Relaxed structures: P63/mmc Li3P(0001) on P63/mmc InSe(0001)

1 cell of Li3P(0001) on 1 of InSe(0001), with [1-210] along [11-20]; the film is strained by −4.6% and −4.6% in the plane and −1.0% along its normal. The learned potential PET-MAD placed the film on the substrate, for up to three pairs of terminations. DFT then relaxed up to 6 Å on each side of the interface, with the rest of the substrate held and the rest of the film rigid, and the same atoms of each slab alone.

The interface (6 In, 18 Li, 6 P and 6 Se atoms), relaxed in r2SCAN+rVV10:
36
Lattice="4.0256 0 0 -2.0128 3.4863 0 0 0 60.48" pbc="T T F"
Se 0.006 2.33 7.279
In 2.019 1.17 8.548
In 2.013 1.162 11.346
Se 0 2.324 12.614
Se 2.013 1.162 15.743
In 0 2.324 17.01
In 0 2.324 19.801
Se 2.013 1.162 21.069
Se 0 2.324 24.198
In 2.013 1.162 25.443
In 2.016 1.16 28.229
Se 0.002 2.323 29.499
Li -0.013 2.355 32.131
P -0.006 0.027 33.372
Li 2.014 1.185 33.407
Li -0.011 2.354 34.614
Li -0.007 0.029 35.915
Li 2.002 1.193 37.147
P -0.007 2.354 37.167
Li -0.006 0.029 38.415
Li -0.006 2.353 39.687
P -0.006 0.029 40.915
Li 2.006 1.191 40.915
Li -0.006 2.353 42.143
Li -0.006 0.029 43.415
Li 2.006 1.192 44.642
P -0.006 2.353 44.643
Li -0.006 0.029 45.87
Li -0.006 2.353 47.143
P -0.006 0.029 48.371
Li 2.006 1.191 48.37
Li -0.004 2.357 49.601
Li -0.005 0.033 50.872
Li 2.007 1.192 52
P -0.006 2.354 52.13
Li -0.006 0.03 53.288

The strained slab of P63/mmc Li3P(0001) alone (18 Li and 6 P atoms), relaxed in r2SCAN+rVV10:
24
Lattice="4.0256 0 0 -2.0128 3.4863 0 0 0 34.56" pbc="T T F"
Li -0.007 2.36 6.707
P -0.007 0.036 7.854
Li 2.006 1.198 7.95
Li -0.007 2.36 9.134
Li -0.007 0.036 10.42
Li 2.005 1.199 11.663
P -0.008 2.361 11.661
Li -0.008 0.037 12.908
Li -0.008 2.361 14.181
P -0.008 0.037 15.409
Li 2.004 1.199 15.408
Li -0.008 2.361 16.636
Li -0.008 0.037 17.908
Li 2.005 1.199 19.136
P -0.008 2.361 19.137
Li -0.008 0.037 20.364
Li -0.008 2.361 21.636
P -0.008 0.037 22.864
Li 2.004 1.199 22.863
Li -0.006 2.365 24.094
Li -0.007 0.04 25.366
Li 2.005 1.2 26.494
P -0.008 2.362 26.623
Li -0.008 0.038 27.782
